Relaxed structures: P-31m InSiTe3(0001) on Fm-3m SrO(100)

3 cells of InSiTe3(0001) on 10 of SrO(100), with [11-20] along [011]; the film is strained by +2.9% and −1.0% in the plane and −0.4% along its normal. The learned potential PET-MAD placed the film on the substrate, for up to three pairs of terminations. DFT then relaxed up to 6 Å on each side of the interface, with the rest of the substrate held and the rest of the film rigid, and the same atoms of each slab alone.

The interface (24 In, 70 O, 24 Si, 70 Sr and 72 Te atoms), relaxed in r2SCAN+rVV10:
260
Lattice="-7.2816 0 0 -3.6408 -18.2039 0 0 0 57.6" pbc="T T F"
O -9.103 -16.388 6.842
O -5.462 -16.388 6.842
Sr -7.282 -14.563 6.771
Sr -3.641 -14.563 6.771
O -9.103 -12.747 6.842
O -5.462 -12.747 6.842
Sr -7.282 -10.922 6.771
Sr -3.641 -10.922 6.771
O -5.462 -9.106 6.842
O -1.821 -9.106 6.842
Sr -7.282 -7.282 6.771
Sr -3.641 -7.282 6.771
O -5.462 -5.466 6.842
O -1.821 -5.466 6.842
Sr -7.282 -3.641 6.771
Sr -3.641 -3.641 6.771
O -5.462 -1.825 6.842
O -1.821 -1.825 6.842
Sr -3.641 0 6.771
Sr 0 0 6.771
Sr -9.102 -16.382 9.321
Sr -5.461 -16.382 9.321
O -7.283 -14.562 9.322
O -3.642 -14.562 9.322
Sr -9.102 -12.741 9.321
Sr -5.461 -12.741 9.321
O -7.283 -10.921 9.322
O -3.642 -10.921 9.322
Sr -5.461 -9.1 9.321
Sr -1.82 -9.1 9.321
O -7.283 -7.28 9.322
O -3.642 -7.28 9.322
Sr -5.461 -5.46 9.321
Sr -1.82 -5.46 9.321
O -7.283 -3.64 9.322
O -3.642 -3.64 9.322
Sr -5.461 -1.819 9.321
Sr -1.82 -1.819 9.321
O -3.642 0.001 9.322
O -0.001 0.001 9.322
O -9.102 -16.384 11.902
O -5.461 -16.384 11.902
Sr -7.282 -14.563 11.902
Sr -3.641 -14.563 11.902
O -9.102 -12.743 11.902
O -5.461 -12.743 11.902
Sr -7.282 -10.922 11.902
Sr -3.641 -10.922 11.902
O -5.461 -9.102 11.902
O -1.82 -9.102 11.902
Sr -7.282 -7.282 11.902
Sr -3.641 -7.282 11.902
O -5.461 -5.461 11.902
O -1.82 -5.461 11.902
Sr -7.282 -3.641 11.902
Sr -3.641 -3.641 11.902
O -5.461 -1.82 11.902
O -1.82 -1.82 11.902
Sr -3.641 0 11.902
Sr 0 0 11.902
Sr -9.102 -16.384 14.477
Sr -5.461 -16.384 14.477
O -7.282 -14.563 14.477
O -3.641 -14.563 14.477
Sr -9.102 -12.743 14.477
Sr -5.461 -12.743 14.477
O -7.282 -10.922 14.477
O -3.641 -10.922 14.477
Sr -5.461 -9.102 14.477
Sr -1.82 -9.102 14.477
O -7.282 -7.282 14.477
O -3.641 -7.282 14.477
Sr -5.461 -5.461 14.477
Sr -1.82 -5.461 14.477
O -7.282 -3.641 14.477
O -3.641 -3.641 14.477
Sr -5.461 -1.82 14.477
Sr -1.82 -1.82 14.477
O -3.641 0 14.477
O 0 0 14.477
O -9.102 -16.384 17.051
O -5.461 -16.384 17.051
Sr -7.282 -14.563 17.051
Sr -3.641 -14.563 17.051
O -9.102 -12.743 17.051
O -5.461 -12.743 17.051
Sr -7.282 -10.922 17.051
Sr -3.641 -10.922 17.051
O -5.461 -9.102 17.051
O -1.82 -9.102 17.051
Sr -7.282 -7.282 17.051
Sr -3.641 -7.282 17.051
O -5.461 -5.461 17.051
O -1.82 -5.461 17.051
Sr -7.282 -3.641 17.051
Sr -3.641 -3.641 17.051
O -5.461 -1.82 17.051
O -1.82 -1.82 17.051
Sr -3.641 0 17.051
Sr 0 0 17.051
Sr -9.099 -16.384 19.622
Sr -5.464 -16.384 19.621
O -7.282 -14.561 19.648
O -3.64 -14.562 19.643
Sr -9.102 -12.742 19.626
Sr -5.461 -12.741 19.624
O -7.282 -10.921 19.647
Sr -5.459 -9.102 19.626
Sr -1.822 -9.103 19.624
O -7.28 -7.281 19.64
Sr -5.457 -5.46 19.622
Sr -1.824 -5.46 19.621
O -7.281 -3.64 19.637
Sr -5.456 -1.82 19.623
Sr -1.826 -1.82 19.626
O 0 -0.001 19.637
O -3.641 -10.923 19.651
O -3.641 -7.282 19.651
O -3.64 -3.64 19.655
O -3.64 0 19.653
O -9.1 -16.379 22.095
O -5.459 -16.387 22.092
O -9.099 -12.742 22.109
O -5.462 -12.744 22.1
O -5.458 -9.1 22.107
O -1.821 -9.098 22.099
O -5.459 -5.463 22.097
O -1.819 -5.459 22.093
O -5.46 -1.82 22.1
O -1.817 -1.82 22.11
Sr -7.284 -18.197 22.209
Sr -7.28 -14.559 22.187
Sr -3.643 -14.574 22.181
Sr -7.284 -10.912 22.188
Sr -3.643 -10.93 22.199
Sr -7.283 -7.272 22.174
Sr -3.639 -7.283 22.195
Sr -7.282 -3.642 22.164
Sr -3.643 -3.642 22.214
Sr 0 -0.002 22.165
Te -7.11 -15.855 25.621
Te -3.476 -5.684 25.625
Te -3.496 -1.676 25.593
Te -10.746 -17.814 25.654
Te -3.513 -13.784 25.659
Te -7.124 -11.749 25.672
Te -3.486 -9.79 25.659
Te -7.16 -7.753 25.68
Te -7.108 -3.727 25.666
Si -1.079 -1.666 26.349
Si -8.365 -13.815 26.366
Si -4.726 -7.729 26.369
In -8.34 -17.863 27.53
In -4.712 -15.809 27.533
In -8.357 -5.721 27.543
In -4.705 -3.693 27.543
In -4.718 -11.747 27.572
In -8.365 -9.793 27.572
Si -8.347 -13.816 28.678
Si -4.706 -7.73 28.682
Si -1.065 -1.666 28.659
Te -5.944 -17.819 29.396
Te -9.577 -15.875 29.403
Te -5.922 -13.797 29.417
Te -9.592 -11.776 29.437
Te -5.949 -9.772 29.44
Te -2.28 -7.743 29.419
Te -5.939 -5.677 29.415
Te -2.307 -3.715 29.404
Te -5.925 -1.671 29.409
Te -10.836 -17.804 32.797
Te -7.184 -15.862 32.8
Te -3.563 -13.804 32.821
Te -7.196 -11.736 32.797
Te -3.543 -9.794 32.8
Te -7.203 -7.736 32.821
Te -3.555 -5.668 32.797
Te -7.184 -3.726 32.8
Te -3.563 -1.668 32.821
Si -8.42 -13.802 33.537
Si -4.779 -7.734 33.537
Si -1.138 -1.666 33.537
In -8.416 -17.839 34.686
In -4.768 -15.836 34.693
In -4.775 -11.771 34.686
In -8.409 -9.768 34.693
In -8.416 -5.703 34.686
In -4.768 -3.7 34.693
Si -8.402 -13.798 35.846
Si -4.761 -7.73 35.846
Si -1.12 -1.662 35.846
Te -5.999 -17.802 36.579
Te -9.631 -15.863 36.584
Te -5.972 -13.794 36.567
Te -2.358 -11.734 36.579
Te -5.99 -9.795 36.584
Te -2.331 -7.726 36.567
Te -5.999 -5.666 36.579
Te -2.349 -3.727 36.584
Te -5.972 -1.658 36.567
Te -10.836 -17.804 39.975
Te -7.184 -15.862 39.977
Te -3.563 -13.804 39.998
Te -7.196 -11.736 39.975
Te -3.543 -9.794 39.977
Te -7.203 -7.736 39.998
Te -3.555 -5.668 39.975
Te -7.184 -3.726 39.977
Te -3.563 -1.668 39.998
Si -8.42 -13.802 40.715
Si -4.779 -7.734 40.715
Si -1.138 -1.666 40.715
In -8.416 -17.839 41.864
In -4.768 -15.836 41.871
In -4.775 -11.771 41.864
In -8.409 -9.768 41.871
In -8.416 -5.703 41.864
In -4.768 -3.7 41.871
Si -8.402 -13.798 43.024
Si -4.761 -7.73 43.024
Si -1.12 -1.662 43.024
Te -5.972 -13.794 43.744
Te -2.331 -7.726 43.744
Te -5.972 -1.658 43.744
Te -5.999 -17.802 43.757
Te -9.631 -15.863 43.761
Te -2.358 -11.734 43.757
Te -5.99 -9.795 43.761
Te -5.999 -5.666 43.757
Te -2.349 -3.727 43.761
Te -10.836 -17.804 47.153
Te -7.184 -15.862 47.155
Te -3.563 -13.804 47.176
Te -7.196 -11.736 47.153
Te -3.543 -9.794 47.155
Te -7.203 -7.736 47.176
Te -3.555 -5.668 47.153
Te -7.184 -3.726 47.155
Te -3.563 -1.668 47.176
Si -8.419 -13.802 47.888
Si -4.778 -7.734 47.888
Si -1.137 -1.666 47.888
In -8.415 -17.833 49.032
In -4.768 -15.841 49.042
In -4.774 -11.765 49.032
In -8.409 -9.773 49.042
In -8.415 -5.697 49.032
In -4.768 -3.705 49.042
Si -8.416 -13.801 50.189
Si -4.775 -7.733 50.189
Si -1.134 -1.665 50.189
Te -6.005 -17.806 50.919
Te -9.64 -15.868 50.923
Te -5.985 -13.801 50.892
Te -2.365 -11.738 50.919
Te -5.999 -9.8 50.923
Te -2.344 -7.733 50.892
Te -6.005 -5.67 50.919
Te -2.358 -3.732 50.923
Te -5.985 -1.665 50.892

The strained slab of P-31m InSiTe3(0001) alone (24 In, 24 Si and 72 Te atoms), relaxed in r2SCAN+rVV10:
120
Lattice="-7.2816 0 0 -3.6408 -18.2039 0 0 0 38.4" pbc="T T F"
Te -10.788 -17.812 6.582
Te -7.146 -15.851 6.583
Te -3.529 -13.797 6.6
Te -7.145 -11.744 6.582
Te -3.505 -9.782 6.583
Te -7.171 -7.73 6.599
Te -3.506 -5.676 6.582
Te -7.147 -3.714 6.583
Te -3.531 -1.661 6.599
Si -8.378 -13.797 7.319
Si -4.739 -7.729 7.319
Si -1.098 -1.661 7.319
In -8.37 -17.833 8.461
In -4.726 -15.828 8.462
In -4.728 -11.765 8.462
In -8.368 -9.76 8.463
In -8.37 -5.697 8.461
In -4.728 -3.692 8.462
Si -8.355 -13.797 9.626
Si -4.716 -7.729 9.626
Si -1.076 -1.661 9.626
Te -5.956 -17.807 10.344
Te -9.595 -15.854 10.347
Te -5.923 -13.796 10.343
Te -9.596 -11.74 10.345
Te -5.955 -9.786 10.346
Te -2.283 -7.728 10.342
Te -5.956 -5.672 10.344
Te -2.315 -3.719 10.346
Te -5.926 -1.66 10.342
Te -10.828 -17.805 13.66
Te -7.176 -15.863 13.662
Te -3.554 -13.805 13.683
Te -7.187 -11.737 13.66
Te -3.535 -9.795 13.662
Te -7.195 -7.737 13.683
Te -3.546 -5.669 13.66
Te -7.176 -3.727 13.662
Te -3.554 -1.669 13.683
Si -8.411 -13.803 14.399
Si -4.77 -7.735 14.399
Si -1.13 -1.667 14.399
In -8.407 -17.84 15.549
In -4.767 -11.772 15.549
In -8.407 -5.704 15.549
In -4.76 -15.837 15.555
In -8.401 -9.769 15.555
In -4.76 -3.701 15.555
Si -8.393 -13.799 16.708
Si -4.752 -7.731 16.708
Si -1.112 -1.663 16.708
Te -5.991 -17.803 17.442
Te -9.623 -15.864 17.446
Te -5.964 -13.795 17.429
Te -2.35 -11.735 17.442
Te -5.982 -9.796 17.446
Te -2.323 -7.727 17.429
Te -5.991 -5.667 17.442
Te -2.341 -3.728 17.446
Te -5.964 -1.659 17.429
Te -10.828 -17.805 20.837
Te -7.176 -15.863 20.84
Te -7.187 -11.737 20.837
Te -3.535 -9.795 20.84
Te -3.546 -5.669 20.837
Te -7.176 -3.727 20.84
Te -3.554 -13.805 20.861
Te -7.195 -7.737 20.861
Te -3.554 -1.669 20.861
Si -8.411 -13.803 21.577
Si -4.77 -7.735 21.577
Si -1.13 -1.667 21.577
In -8.407 -17.84 22.727
In -4.76 -15.837 22.733
In -4.767 -11.772 22.727
In -8.401 -9.769 22.733
In -8.407 -5.704 22.727
In -4.76 -3.701 22.733
Si -8.393 -13.799 23.886
Si -4.752 -7.731 23.886
Si -1.112 -1.663 23.886
Te -5.991 -17.803 24.619
Te -9.623 -15.864 24.624
Te -5.964 -13.795 24.607
Te -2.35 -11.735 24.619
Te -5.982 -9.796 24.624
Te -2.323 -7.727 24.607
Te -5.991 -5.667 24.619
Te -2.341 -3.728 24.624
Te -5.964 -1.659 24.607
Te -10.828 -17.805 28.015
Te -7.176 -15.863 28.017
Te -3.554 -13.805 28.039
Te -7.187 -11.737 28.015
Te -3.535 -9.795 28.017
Te -7.195 -7.737 28.039
Te -3.546 -5.669 28.015
Te -7.176 -3.727 28.017
Te -3.554 -1.669 28.039
Si -8.41 -13.803 28.751
Si -4.769 -7.735 28.751
Si -1.129 -1.667 28.751
In -8.407 -17.834 29.895
In -4.76 -15.842 29.904
In -4.766 -11.766 29.895
In -8.401 -9.774 29.904
In -8.407 -5.698 29.895
In -4.76 -3.706 29.904
Si -8.407 -13.802 31.051
Si -4.766 -7.734 31.051
Si -1.126 -1.666 31.051
Te -5.997 -17.807 31.782
Te -9.632 -15.869 31.785
Te -5.976 -13.802 31.755
Te -2.356 -11.739 31.782
Te -5.991 -9.801 31.785
Te -2.336 -7.734 31.755
Te -5.997 -5.671 31.782
Te -2.35 -3.733 31.785
Te -5.976 -1.666 31.755
